Relaxed point defects in Cu2Nb8O21 (C2/m)

Each is one defect in a periodic cell, named by the atoms that it adds and removes. Nearby atoms may have rearranged, and its site needn't be the most stable one. Unless it was free, the lattice is the bulk crystal's, which may come from another functional.

O in place of one Cu atom (Cu5Nb24O64, charge -2, atomic moments summing to 0.9 μB), loosely relaxed in r2SCAN:
93
Lattice="-1.8118 0 10.0293 10.5747 0 -0.0016 5.2873 9.6488 -0.0008" pbc="T T T"
Cu 5.317 4.759 0.021
Nb 7.942 0.047 0.65
Nb 7.909 6.449 0.637
Nb 2.506 3.214 0.654
O 9.921 0.795 0.996
O 15.201 8.971 1.025
O 6.045 0.029 1.054
O 2.54 1.185 1.066
O 7.782 2.133 1.072
O 4.546 3.177 1.077
O 11.27 3.374 1.146
O 8.104 4.422 1.067
O 2.805 5.272 1.067
O 6.02 6.362 1.092
O 9.899 6.488 1.073
O 13.072 7.579 1.063
O 7.965 8.502 1.057
Nb 2.651 0.025 2.741
O 7.964 0.033 2.716
Nb 7.989 3.258 2.744
Nb 13.275 6.44 2.727
O 2.647 3.229 2.766
O 7.956 6.458 2.752
O 4.258 1.204 3.038
Nb 9.998 0.037 3.078
Nb 4.709 3.219 3.121
O 6.394 4.421 3.07
O 11.686 5.273 3.095
Nb 10.007 6.48 3.129
O 9.543 8.485 3.106
O 1.123 1.244 3.23
O 6.415 2.045 3.211
O 9.508 2.089 3.228
O 9.53 4.472 3.178
O 4.247 5.234 3.171
O 4.227 7.614 3.18
O 11.702 7.65 3.196
O 6.411 8.446 3.162
Nb 5.961 0.026 3.323
Nb 5.955 6.449 3.34
Nb 11.24 3.246 3.364
O 2.731 0.038 4.89
O 7.92 3.327 4.897
O 2.639 6.378 4.873
O 4.346 3.168 4.995
O 9.69 6.496 5.014
O 4.436 9.639 4.961
O 6.048 0.017 5.122
O 6.136 6.39 5.127
O 11.408 3.308 5.156
Nb 2.816 0.024 6.691
Nb 8.09 3.239 6.685
Nb 2.806 6.441 6.656
Nb -1.205 0.026 6.807
O 7.649 1.225 6.834
O 9.81 2.047 6.845
O 4.529 5.236 6.843
O 4.533 7.62 6.842
O 7.661 7.647 6.831
O 12.939 8.463 6.801
O 4.532 1.205 6.91
O 2.365 2.051 6.902
Nb 4.062 3.227 6.88
O 2.371 4.422 6.907
O 9.811 4.443 6.873
O 7.668 5.278 6.921
Nb 9.35 6.461 6.872
O 9.82 8.47 6.969
O 0.846 0.03 7.234
O 6.11 3.235 7.246
Nb 6.111 0.018 7.284
Nb 0.78 3.243 7.29
Nb 6.076 6.443 7.27
O 11.4 6.451 7.26
O 2.738 0.027 8.926
O 6.128 1.194 8.949
O 0.729 2.067 8.945
O 4.195 3.212 8.924
O 8.044 3.324 8.896
O 6.006 5.283 8.943
O 2.776 6.34 8.883
O 9.49 6.455 8.937
O 6.196 7.598 8.923
O 4.223 9.513 8.858
O 11.36 4.392 8.951
O 11.516 8.502 8.957
Nb 0.825 0.035 9.367
Nb 6.218 3.234 9.374
Nb 11.475 6.447 9.383
Cu 3.733 7.816 9.765
Cu 3.42 1.603 9.998
Cu 8.814 4.839 9.99
Cu 8.817 8.097 10.014
